Relaxed structures: Fm-3m Al(110) on P63mc MoN(10-10)

6 cells of Al(110) on 2 of MoN(10-10), with [1-10] along [0001]; the film is strained by +0.2% and −3.9% in the plane and +2.3% along its normal. The learned potential PET-MAD placed the film on the substrate, for up to three pairs of terminations. DFT then relaxed up to 6 Å on each side of the interface, with the rest of the substrate held and the rest of the film rigid, and the same atoms of each slab alone.

The interface (Al54Mo48N48), relaxed in r2SCAN+rVV10:
150
Lattice="5.6371 0 0 0 11.4666 0 0 0 40.32" pbc="T T F"
N 4.214 1.425 6.769
N 4.211 4.296 6.77
N 4.214 7.158 6.769
N 4.211 10.029 6.77
Mo 5.54 2.867 7.505
Mo 2.943 5.731 7.472
Mo 5.54 8.6 7.505
Mo 2.943 11.464 7.472
Mo 2.887 2.859 7.556
Mo 5.578 5.729 7.556
Mo 2.887 8.592 7.556
Mo 5.578 11.462 7.556
N 1.404 1.426 7.986
N 1.407 4.297 7.983
N 1.404 7.159 7.986
N 1.407 10.03 7.983
N 4.276 2.859 9.086
N 4.151 5.726 9.073
N 4.276 8.592 9.086
N 4.151 11.459 9.073
Mo 0.027 1.347 9.808
Mo 0.027 4.372 9.806
Mo 0.027 7.081 9.808
Mo 0.027 10.106 9.806
Mo 2.785 1.515 9.867
Mo 2.787 4.21 9.868
Mo 2.785 7.248 9.867
Mo 2.787 9.943 9.868
N 1.301 2.862 10.679
N 1.45 5.728 10.68
N 1.301 8.595 10.679
N 1.45 11.461 10.68
N 4.258 1.433 11.496
N 4.256 4.3 11.496
N 4.258 7.166 11.496
N 4.256 10.033 11.496
Mo 2.828 2.867 12.218
Mo 2.828 8.6 12.218
Mo 2.793 0 12.352
Mo 5.612 0 12.352
Mo 2.793 5.733 12.352
Mo 5.612 5.733 12.352
Mo 0.01 2.867 12.485
Mo 0.01 8.6 12.485
N 1.456 1.432 13.178
N 1.456 4.301 13.178
N 1.456 7.165 13.178
N 1.456 10.035 13.178
N 4.275 0 14.005
N 4.097 2.867 14.007
N 4.275 5.733 14.005
N 4.097 8.6 14.007
Mo 0.01 1.549 14.767
Mo 0.01 4.184 14.767
Mo 0.01 7.282 14.767
Mo 0.01 9.918 14.767
Mo 2.828 1.318 14.901
Mo 2.828 4.416 14.901
Mo 2.828 7.051 14.901
Mo 2.828 10.149 14.901
N 1.283 0.008 15.661
N 1.465 2.871 15.677
N 1.278 5.738 15.669
N 1.462 8.598 15.665
N 4.247 1.457 16.482
N 4.298 4.303 16.491
N 4.25 7.175 16.479
N 4.299 10.037 16.487
Mo 2.839 5.703 17.212
Mo 2.832 11.434 17.206
Mo 2.795 2.93 17.349
Mo 2.793 8.646 17.312
Mo 5.617 8.559 17.346
Mo 0.001 0.068 17.434
Mo 5.616 2.823 17.353
Mo 0.008 5.795 17.461
N 1.473 1.441 18.14
N 1.411 4.316 18.145
N 1.404 10.051 18.096
N 1.475 7.17 18.151
N 4.115 0.037 18.967
N 4.295 2.881 18.992
N 4.108 5.761 18.957
N 4.284 8.6 18.993
Mo 5.614 10.15 19.637
Mo 0.009 1.326 19.686
Mo 5.623 4.468 19.691
Mo 5.611 7.083 19.719
Mo 2.812 9.913 19.723
Mo 2.83 1.604 19.815
Mo 2.808 4.13 19.753
Mo 2.79 7.384 19.789
N 1.244 2.894 20.53
N 1.524 5.739 20.5
N 1.291 8.672 20.592
N 1.449 11.428 20.563
Al 4.231 6.181 22.035
Al 1.363 10.065 21.997
Al 4.197 2.339 22.118
Al 4.193 10.045 22.177
Al 1.416 2.409 22.291
Al 1.383 6.152 22.279
Al 5.617 0.47 23.634
Al 0 8.117 23.595
Al 2.81 8.105 23.576
Al 2.782 0.457 23.658
Al 2.831 4.3 23.654
Al 5.592 4.281 23.657
Al 4.205 2.362 25.106
Al 4.221 6.234 25.079
Al 1.39 10.008 25.113
Al 4.209 10.01 25.113
Al 1.385 2.393 25.182
Al 1.397 6.202 25.16
Al 2.809 0.461 26.597
Al 5.609 0.46 26.596
Al 2.816 4.297 26.603
Al 5.605 4.3 26.607
Al 2.811 8.119 26.597
Al 5.614 8.116 26.598
Al 1.392 2.382 28.088
Al 4.21 2.382 28.088
Al 1.392 6.204 28.088
Al 4.21 6.204 28.088
Al 1.392 10.026 28.088
Al 4.21 10.026 28.088
Al 2.803 0.469 29.546
Al 5.621 0.469 29.546
Al 2.803 4.291 29.546
Al 5.621 4.291 29.546
Al 2.803 8.113 29.546
Al 5.621 8.113 29.546
Al 1.394 2.382 30.959
Al 4.213 2.382 30.959
Al 1.394 6.204 30.959
Al 4.213 6.204 30.959
Al 1.394 10.026 30.959
Al 4.213 10.026 30.959
Al 2.805 0.47 32.429
Al 5.623 0.47 32.429
Al 2.805 4.292 32.429
Al 5.623 4.292 32.429
Al 2.805 8.114 32.429
Al 5.623 8.114 32.429
Al 1.396 2.381 33.811
Al 4.215 2.381 33.811
Al 1.396 6.204 33.811
Al 4.215 6.204 33.811
Al 1.396 10.026 33.811
Al 4.215 10.026 33.811

The strained slab of Fm-3m Al(110) alone (Al54), relaxed in r2SCAN+rVV10:
54
Lattice="5.6371 0 0 0 11.4666 0 0 0 25.6" pbc="T T F"
Al 1.405 2.401 7.067
Al 4.223 2.401 7.067
Al 1.405 6.223 7.067
Al 4.223 6.223 7.067
Al 1.405 10.045 7.067
Al 4.223 10.045 7.067
Al 2.813 0.491 8.429
Al 5.632 0.491 8.429
Al 2.813 4.313 8.43
Al 5.632 4.313 8.43
Al 2.813 8.135 8.429
Al 5.632 8.135 8.429
Al 1.403 2.401 9.894
Al 4.222 2.401 9.894
Al 1.403 6.224 9.895
Al 4.222 6.224 9.895
Al 1.403 10.046 9.894
Al 4.222 10.046 9.894
Al 2.812 0.491 11.351
Al 5.63 0.491 11.351
Al 2.812 4.313 11.351
Al 5.63 4.313 11.351
Al 2.812 8.135 11.351
Al 5.63 8.135 11.351
Al 1.401 2.402 12.797
Al 4.219 2.402 12.797
Al 1.401 6.225 12.797
Al 4.219 6.225 12.797
Al 1.401 10.047 12.797
Al 4.219 10.047 12.797
Al 2.812 0.49 14.256
Al 5.63 0.49 14.256
Al 2.812 4.312 14.256
Al 5.63 4.312 14.256
Al 2.812 8.134 14.256
Al 5.63 8.134 14.256
Al 1.403 2.403 15.668
Al 4.222 2.403 15.668
Al 1.403 6.225 15.668
Al 4.222 6.225 15.668
Al 1.403 10.047 15.668
Al 4.222 10.047 15.668
Al 2.814 0.49 17.139
Al 5.632 0.49 17.139
Al 2.814 4.312 17.139
Al 5.632 4.312 17.139
Al 2.814 8.135 17.139
Al 5.632 8.135 17.139
Al 1.405 2.402 18.521
Al 4.224 2.402 18.521
Al 1.405 6.224 18.521
Al 4.224 6.224 18.521
Al 1.405 10.046 18.521
Al 4.224 10.046 18.521

The interface (Al54Mo48N48), relaxed in r2SCAN+rVV10:
150
Lattice="5.6371 0 0 0 11.4666 0 0 0 40.32" pbc="T T F"
N 4.26 2.861 6.791
N 4.222 5.728 6.78
N 4.26 8.595 6.791
N 4.222 11.462 6.78
Mo 5.546 1.385 7.532
Mo 2.896 1.468 7.545
Mo 2.896 4.26 7.544
Mo 5.545 4.346 7.531
Mo 5.546 7.118 7.532
Mo 2.896 7.201 7.545
Mo 2.896 9.994 7.544
Mo 5.545 10.079 7.531
N 1.39 2.864 8.008
N 1.437 5.729 8.013
N 1.39 8.597 8.008
N 1.437 11.463 8.013
N 4.235 1.429 9.095
N 4.244 4.292 9.094
N 4.235 7.162 9.095
N 4.244 10.026 9.094
Mo 0.046 0 9.826
Mo 2.782 2.87 9.792
Mo 0.046 5.734 9.826
Mo 2.799 5.723 9.829
Mo 2.782 8.604 9.792
Mo 2.799 11.456 9.829
Mo 0.021 2.856 9.908
Mo 0.021 8.589 9.908
N 1.449 1.425 10.698
N 1.438 4.301 10.699
N 1.449 7.159 10.698
N 1.438 10.034 10.699
N 4.111 2.866 11.521
N 4.286 5.732 11.508
N 4.111 8.599 11.521
N 4.286 11.466 11.508
Mo 0.01 1.549 12.303
Mo 0.01 4.184 12.303
Mo 0.01 7.282 12.303
Mo 0.01 9.918 12.303
Mo 2.828 1.318 12.437
Mo 2.828 4.416 12.437
Mo 2.828 7.051 12.437
Mo 2.828 10.149 12.437
N 1.278 0 13.198
N 1.456 2.867 13.199
N 1.278 5.733 13.198
N 1.456 8.6 13.199
N 4.275 1.435 14.026
N 4.275 4.299 14.026
N 4.275 7.168 14.026
N 4.275 10.032 14.026
Mo 2.828 0 14.719
Mo 2.828 5.733 14.719
Mo 2.793 2.867 14.853
Mo 5.612 2.867 14.853
Mo 2.793 8.6 14.853
Mo 5.612 8.6 14.853
Mo 0.01 0 14.987
Mo 0.01 5.733 14.987
N 1.449 1.446 15.686
N 1.469 4.296 15.694
N 1.445 7.172 15.68
N 1.464 10.032 15.678
N 4.108 0.022 16.502
N 4.252 2.883 16.509
N 4.107 5.743 16.506
N 4.262 8.604 16.502
Mo 0.018 1.354 17.291
Mo 5.633 4.421 17.278
Mo 0.017 7.084 17.303
Mo 0.004 10.151 17.264
Mo 2.834 1.542 17.42
Mo 2.836 7.266 17.397
Mo 2.835 9.955 17.408
Mo 2.826 4.227 17.458
N 1.447 0 18.127
N 1.319 8.633 18.133
N 1.286 2.886 18.18
N 1.435 5.743 18.152
N 4.199 1.434 19.027
N 4.333 4.282 18.994
N 4.186 7.152 19.025
N 4.341 10.017 18.996
Mo 2.837 2.942 19.718
Mo 2.841 5.627 19.709
Mo 2.846 8.677 19.672
Mo 2.857 11.364 19.665
Mo 0.018 0.124 19.752
Mo 0.043 5.886 19.782
Mo 0.008 8.435 19.771
Mo 0.038 2.658 19.865
N 1.324 4.304 20.485
N 1.546 1.381 20.619
N 1.545 7.196 20.59
N 1.429 10.022 20.701
Al 4.255 4.301 21.925
Al 1.491 0.098 22.041
Al 1.452 8.444 22.049
Al 4.292 0.256 22.191
Al 4.278 8.318 22.202
Al 1.473 4.315 22.301
Al 0.02 2.333 23.457
Al 2.85 2.315 23.504
Al 0.018 6.254 23.521
Al 2.853 6.281 23.534
Al 0.051 10.03 23.843
Al 2.871 10.02 23.832
Al 4.255 4.28 24.923
Al 4.272 0.529 25.147
Al 1.446 0.552 25.149
Al 1.437 4.286 25.097
Al 1.448 8.046 25.171
Al 4.268 8.072 25.166
Al 0.023 2.426 26.586
Al 2.864 2.426 26.582
Al 0.024 6.155 26.582
Al 2.866 6.156 26.583
Al 0.036 10.031 26.629
Al 2.864 10.031 26.627
Al 1.448 0.471 28.092
Al 4.267 0.471 28.092
Al 1.448 4.293 28.092
Al 4.267 4.293 28.092
Al 1.448 8.115 28.092
Al 4.267 8.115 28.092
Al 0.041 2.38 29.551
Al 2.859 2.38 29.551
Al 0.041 6.202 29.551
Al 2.859 6.202 29.551
Al 0.041 10.025 29.551
Al 2.859 10.025 29.551
Al 1.451 0.471 30.963
Al 4.269 0.471 30.963
Al 1.451 4.293 30.963
Al 4.269 4.293 30.963
Al 1.451 8.115 30.963
Al 4.269 8.115 30.963
Al 0.043 2.381 32.434
Al 2.861 2.381 32.434
Al 0.043 6.203 32.434
Al 2.861 6.203 32.434
Al 0.043 10.025 32.434
Al 2.861 10.025 32.434
Al 1.453 0.47 33.816
Al 4.271 0.47 33.816
Al 1.453 4.293 33.816
Al 4.271 4.293 33.816
Al 1.453 8.115 33.816
Al 4.271 8.115 33.816
